Relaxed surfaces of AlGaSb2 (P-4m2)

Miller indices refer to the conventional cell with roughly a = 4.3 Å, c = 6.1 Å. A slab's termination, or an adsorbate's site, needn't be the most stable one. Unless it was free, the lattice is the bulk crystal's, which may come from another functional.

A (112) slab with N added as an adsorbate (4 Al, 4 Ga, 1 N and 8 Sb atoms, net moment 1 μB), relaxed in RPBE with the first 8 atoms held:
17
Lattice="6.2809 0 0 0 8.88 0 0 0 20.9467" pbc="T T F"
Sb 4.685 2.22 5.605
Sb 4.669 6.656 5.611
Ga 5.974 8.873 6.438
Al 5.942 4.44 6.472
Al 3.334 2.222 7.972
Ga 3.317 6.659 7.989
Sb 1.737 0.008 8.195
Sb 1.735 4.432 8.176
Sb 4.902 2.233 10.309
Sb 4.774 6.683 10.292
Ga 0.185 4.538 10.452
Al 0.157 8.86 10.471
N 1.46 5.075 11.8
Al 2.541 6.572 11.833
Ga 3.008 1.909 12.25
Sb 1.419 8.741 12.893
Sb 2.314 4.234 13.496

A (112) slab (4 Al, 4 Ga and 8 Sb atoms), relaxed in RPBE with the first 8 atoms held:
16
Lattice="6.2809 0 0 0 8.88 0 0 0 20.9467" pbc="T T F"
Sb 4.685 2.22 5.605
Sb 4.669 6.656 5.611
Ga 5.974 8.873 6.438
Al 5.942 4.44 6.472
Al 3.334 2.222 7.972
Ga 3.317 6.659 7.989
Sb 1.737 0.008 8.195
Sb 1.735 4.432 8.176
Sb 4.882 2.199 10.245
Sb 4.873 6.647 10.27
Ga 0.182 4.426 10.463
Al 0.187 8.858 10.469
Ga 2.841 2.209 12.001
Al 2.799 6.643 11.974
Sb 1.539 4.421 12.838
Sb 1.544 8.867 12.83
